Relaxed structures from a DFT study of CH3CH2CH2C adsorbed on Ru(0001)

They can include metastable forms and reference structures, such as a clean host or a free molecule. Learned potentials proposed many of the starting structures, and made any amorphous part.

A slab (C4H7Ru64), relaxed in rev-vdW-DF2 with the first 32 atoms held:
75
Lattice="10.8425 0 0 -5.4212 9.3898 0 0 0 25" pbc="T T F"
Ru 0 1.565 6
Ru 2.711 1.565 6
Ru 5.421 1.565 6
Ru 8.132 1.565 6
Ru -1.355 3.912 6
Ru 1.355 3.912 6
Ru 4.066 3.912 6
Ru 6.777 3.912 6
Ru -2.711 6.26 6
Ru 0 6.26 6
Ru 2.711 6.26 6
Ru 5.421 6.26 6
Ru -4.066 8.607 6
Ru -1.355 8.607 6
Ru 1.355 8.607 6
Ru 4.066 8.607 6
Ru 1.355 0.783 8.138
Ru 4.066 0.783 8.138
Ru 6.777 0.783 8.138
Ru 9.487 0.783 8.138
Ru 0 3.13 8.138
Ru 2.711 3.13 8.138
Ru 5.421 3.13 8.138
Ru 8.132 3.13 8.138
Ru -1.355 5.477 8.138
Ru 1.355 5.477 8.138
Ru 4.066 5.477 8.138
Ru 6.777 5.477 8.138
Ru -2.711 7.825 8.138
Ru 0 7.825 8.138
Ru 2.711 7.825 8.138
Ru 5.421 7.825 8.138
Ru 0.007 1.56 10.249
Ru 2.711 1.565 10.276
Ru 5.43 1.563 10.267
Ru 8.148 1.56 10.276
Ru -1.344 3.903 10.273
Ru 1.358 3.903 10.274
Ru 4.081 3.913 10.27
Ru 6.773 3.914 10.269
Ru 5.428 6.247 10.269
Ru -2.704 6.254 10.266
Ru 0.005 6.256 10.269
Ru 2.718 6.256 10.266
Ru -4.066 8.608 10.276
Ru -1.35 8.604 10.268
Ru 1.362 8.605 10.27
Ru 4.075 8.611 10.274
Ru 4.05 0.784 12.334
Ru 6.797 0.785 12.337
Ru 5.424 3.114 12.333
Ru 8.098 3.149 12.329
Ru 2.751 3.153 12.332
Ru -1.346 5.459 12.335
Ru 1.352 5.462 12.335
Ru 4.061 5.482 12.331
Ru 6.791 5.485 12.333
Ru -2.722 7.839 12.335
Ru 0.003 7.824 12.329
Ru 2.724 7.837 12.335
Ru 5.423 7.778 12.33
Ru 1.423 0.74 12.396
Ru 9.421 0.744 12.41
Ru 0.002 3.212 12.4
C 0.011 1.569 13.586
C 0.007 1.602 15.093
H 1.7 2.931 15.289
H 2.115 1.217 15.393
H -0.758 2.327 15.43
H -0.315 0.612 15.469
C 1.368 1.964 15.711
C 1.305 2.042 17.233
H 0.585 2.807 17.562
H 0.995 1.08 17.668
H 2.287 2.301 17.655

A slab (C4H7Ru64), relaxed in rev-vdW-DF2 with the first 32 atoms held:
75
Lattice="10.8425 0 0 -5.4212 9.3898 0 0 0 25" pbc="T T F"
Ru 0 1.565 6
Ru 2.711 1.565 6
Ru 5.421 1.565 6
Ru 8.132 1.565 6
Ru -1.355 3.912 6
Ru 1.355 3.912 6
Ru 4.066 3.912 6
Ru 6.777 3.912 6
Ru -2.711 6.26 6
Ru 0 6.26 6
Ru 2.711 6.26 6
Ru 5.421 6.26 6
Ru -4.066 8.607 6
Ru -1.355 8.607 6
Ru 1.355 8.607 6
Ru 4.066 8.607 6
Ru 1.355 0.783 8.138
Ru 4.066 0.783 8.138
Ru 6.777 0.783 8.138
Ru 9.487 0.783 8.138
Ru 0 3.13 8.138
Ru 2.711 3.13 8.138
Ru 5.421 3.13 8.138
Ru 8.132 3.13 8.138
Ru -1.355 5.477 8.138
Ru 1.355 5.477 8.138
Ru 4.066 5.477 8.138
Ru 6.777 5.477 8.138
Ru -2.711 7.825 8.138
Ru 0 7.825 8.138
Ru 2.711 7.825 8.138
Ru 5.421 7.825 8.138
Ru -1.349 8.603 10.249
Ru -0.005 1.568 10.273
Ru 2.724 1.556 10.277
Ru 5.422 1.555 10.273
Ru 8.148 1.565 10.27
Ru -1.347 3.898 10.27
Ru 1.361 3.906 10.265
Ru 4.072 3.908 10.269
Ru 6.784 3.908 10.264
Ru -2.703 6.262 10.27
Ru 0 6.263 10.278
Ru 2.716 6.257 10.268
Ru 5.428 6.258 10.269
Ru -4.052 8.602 10.275
Ru 1.352 8.606 10.279
Ru 4.074 8.605 10.266
Ru 1.324 0.799 12.341
Ru 6.818 0.804 12.33
Ru 9.482 0.766 12.332
Ru 0.012 3.143 12.332
Ru 2.724 3.123 12.332
Ru 5.417 3.11 12.334
Ru 8.127 3.133 12.33
Ru -1.355 5.431 12.329
Ru 1.344 5.49 12.335
Ru 4.068 5.477 12.328
Ru 6.791 5.491 12.334
Ru 2.695 7.827 12.336
Ru 5.437 7.82 12.333
Ru 4.071 0.863 12.405
Ru -2.776 7.777 12.399
Ru 0.063 7.79 12.404
C -1.369 8.616 13.591
H 1.667 0.717 14.61
C -1.339 8.609 15.102
H -3.306 7.731 15.358
H -0.757 7.725 15.422
H 4.644 0.105 15.454
C 1.908 0.474 15.671
C -2.723 8.569 15.781
H 2.472 1.336 16.061
H 0.945 0.41 16.197
H -2.563 8.334 16.846

A slab (C4H7Ru64), relaxed in rev-vdW-DF2 with the first 32 atoms held:
75
Lattice="10.8425 0 0 -5.4212 9.3898 0 0 0 25" pbc="T T F"
Ru 0 1.565 6
Ru 2.711 1.565 6
Ru 5.421 1.565 6
Ru 8.132 1.565 6
Ru -1.355 3.912 6
Ru 1.355 3.912 6
Ru 4.066 3.912 6
Ru 6.777 3.912 6
Ru -2.711 6.26 6
Ru 0 6.26 6
Ru 2.711 6.26 6
Ru 5.421 6.26 6
Ru -4.066 8.607 6
Ru -1.355 8.607 6
Ru 1.355 8.607 6
Ru 4.066 8.607 6
Ru 1.355 0.783 8.138
Ru 4.066 0.783 8.138
Ru 6.777 0.783 8.138
Ru 9.487 0.783 8.138
Ru 0 3.13 8.138
Ru 2.711 3.13 8.138
Ru 5.421 3.13 8.138
Ru 8.132 3.13 8.138
Ru -1.355 5.477 8.138
Ru 1.355 5.477 8.138
Ru 4.066 5.477 8.138
Ru 6.777 5.477 8.138
Ru -2.711 7.825 8.138
Ru 0 7.825 8.138
Ru 2.711 7.825 8.138
Ru 5.421 7.825 8.138
Ru 5.429 1.561 10.249
Ru 0.009 1.563 10.266
Ru 2.727 1.56 10.277
Ru 8.132 1.564 10.277
Ru -1.34 3.913 10.273
Ru 1.351 3.914 10.27
Ru 4.078 3.902 10.274
Ru 6.777 3.904 10.275
Ru 0.006 6.246 10.27
Ru -2.702 6.256 10.265
Ru 2.718 6.253 10.265
Ru 5.426 6.255 10.269
Ru -4.059 8.606 10.269
Ru -1.347 8.612 10.274
Ru 1.356 8.607 10.274
Ru 4.071 8.605 10.268
Ru 1.375 0.784 12.337
Ru 9.475 0.779 12.333
Ru 0.007 3.114 12.332
Ru 2.676 3.148 12.329
Ru 8.17 3.151 12.342
Ru -1.358 5.485 12.331
Ru 1.369 5.484 12.332
Ru 4.076 5.456 12.335
Ru 6.77 5.471 12.331
Ru -2.697 7.835 12.335
Ru 0.001 7.778 12.329
Ru 2.699 7.84 12.334
Ru 5.424 7.824 12.328
Ru 4.003 0.745 12.408
Ru 6.843 0.737 12.395
Ru 5.421 3.211 12.406
C 5.44 1.572 13.59
H 7.808 3.065 14.643
C 5.389 1.559 15.099
H 4.807 0.672 15.411
H 7.357 0.69 15.38
H 4.819 2.442 15.446
C 7.549 2.824 15.699
C 6.765 1.524 15.797
H 6.973 3.681 16.08
H 8.502 2.765 16.244
H 6.591 1.286 16.86

A slab (C4H7Ru64), relaxed in rev-vdW-DF2 with the first 32 atoms held:
75
Lattice="10.8425 0 0 -5.4212 9.3898 0 0 0 25" pbc="T T F"
Ru 0 1.565 6
Ru 2.711 1.565 6
Ru 5.421 1.565 6
Ru 8.132 1.565 6
Ru -1.355 3.912 6
Ru 1.355 3.912 6
Ru 4.066 3.912 6
Ru 6.777 3.912 6
Ru -2.711 6.26 6
Ru 0 6.26 6
Ru 2.711 6.26 6
Ru 5.421 6.26 6
Ru -4.066 8.607 6
Ru -1.355 8.607 6
Ru 1.355 8.607 6
Ru 4.066 8.607 6
Ru 1.355 0.783 8.138
Ru 4.066 0.783 8.138
Ru 6.777 0.783 8.138
Ru 9.487 0.783 8.138
Ru 0 3.13 8.138
Ru 2.711 3.13 8.138
Ru 5.421 3.13 8.138
Ru 8.132 3.13 8.138
Ru -1.355 5.477 8.138
Ru 1.355 5.477 8.138
Ru 4.066 5.477 8.138
Ru 6.777 5.477 8.138
Ru -2.711 7.825 8.138
Ru 0 7.825 8.138
Ru 2.711 7.825 8.138
Ru 5.421 7.825 8.138
Ru -0.004 1.567 10.269
Ru 2.723 1.555 10.273
Ru 5.423 1.556 10.273
Ru 8.147 1.565 10.27
Ru -1.349 3.9 10.268
Ru 1.363 3.906 10.268
Ru 4.071 3.908 10.267
Ru 6.784 3.908 10.268
Ru -2.701 6.264 10.274
Ru 0 6.26 10.275
Ru 2.717 6.257 10.268
Ru 5.428 6.258 10.269
Ru -4.051 8.603 10.275
Ru -1.349 8.607 10.254
Ru 1.354 8.607 10.277
Ru 4.075 8.605 10.266
Ru 1.322 0.802 12.329
Ru 6.82 0.803 12.331
Ru 9.488 0.767 12.333
Ru 0.015 3.137 12.332
Ru 2.717 3.113 12.333
Ru 5.421 3.118 12.332
Ru 8.127 3.133 12.331
Ru -1.354 5.43 12.329
Ru 1.346 5.492 12.334
Ru 4.069 5.475 12.329
Ru 6.789 5.489 12.334
Ru 2.694 7.827 12.335
Ru 5.442 7.827 12.335
Ru 4.064 0.855 12.416
Ru -2.776 7.784 12.408
Ru 0.071 7.785 12.396
C -1.345 8.6 13.596
H 4.389 1.915 14.922
C -1.338 8.491 15.104
H 6.037 0.012 15.306
H -1.095 7.444 15.357
H -2.364 8.67 15.478
C 5.062 0.047 15.826
C 4.563 1.482 15.925
H 5.293 2.13 16.434
H 3.609 1.537 16.473
H -0.186 9.035 16.838

A slab (C4H7Ru64), relaxed in rev-vdW-DF2 with the first 32 atoms held:
75
Lattice="10.8425 0 0 -5.4212 9.3898 0 0 0 25" pbc="T T F"
Ru 0 1.565 6
Ru 2.711 1.565 6
Ru 5.421 1.565 6
Ru 8.132 1.565 6
Ru -1.355 3.912 6
Ru 1.355 3.912 6
Ru 4.066 3.912 6
Ru 6.777 3.912 6
Ru -2.711 6.26 6
Ru 0 6.26 6
Ru 2.711 6.26 6
Ru 5.421 6.26 6
Ru -4.066 8.607 6
Ru -1.355 8.607 6
Ru 1.355 8.607 6
Ru 4.066 8.607 6
Ru 1.355 0.783 8.138
Ru 4.066 0.783 8.138
Ru 6.777 0.783 8.138
Ru 9.487 0.783 8.138
Ru 0 3.13 8.138
Ru 2.711 3.13 8.138
Ru 5.421 3.13 8.138
Ru 8.132 3.13 8.138
Ru -1.355 5.477 8.138
Ru 1.355 5.477 8.138
Ru 4.066 5.477 8.138
Ru 6.777 5.477 8.138
Ru -2.711 7.825 8.138
Ru 0 7.825 8.138
Ru 2.711 7.825 8.138
Ru 5.421 7.825 8.138
Ru -1.348 3.908 10.249
Ru 0 1.565 10.276
Ru 2.716 1.562 10.268
Ru 5.428 1.563 10.27
Ru 8.14 1.569 10.274
Ru 1.355 3.912 10.276
Ru 4.075 3.91 10.267
Ru 6.793 3.907 10.276
Ru -2.7 6.25 10.273
Ru 0.002 6.251 10.274
Ru 2.726 6.261 10.27
Ru 5.418 6.262 10.269
Ru -4.059 8.601 10.266
Ru -1.35 8.603 10.269
Ru 1.363 8.604 10.266
Ru 4.073 8.594 10.269
Ru 9.489 0.736 12.33
Ru 1.345 0.797 12.335
Ru 4.069 0.781 12.329
Ru 6.79 0.794 12.335
Ru 2.695 3.131 12.334
Ru 5.443 3.132 12.336
Ru 1.396 5.501 12.332
Ru 4.069 5.462 12.333
Ru 6.744 5.496 12.329
Ru -2.701 7.806 12.335
Ru -0.003 7.81 12.335
Ru 2.706 7.829 12.331
Ru 5.436 7.832 12.332
Ru 0.069 3.087 12.396
Ru 8.067 3.091 12.41
Ru -1.353 5.56 12.4
C -1.343 3.917 13.587
C -1.339 3.95 15.094
H 0.309 5.338 15.277
H 0.784 3.639 15.379
H -2.125 4.65 15.435
H -1.623 2.95 15.472
C 0.014 4.361 15.702
C -0.04 4.439 17.224
H 0.936 4.731 17.638
H -0.783 5.179 17.558
H -0.313 3.467 17.663
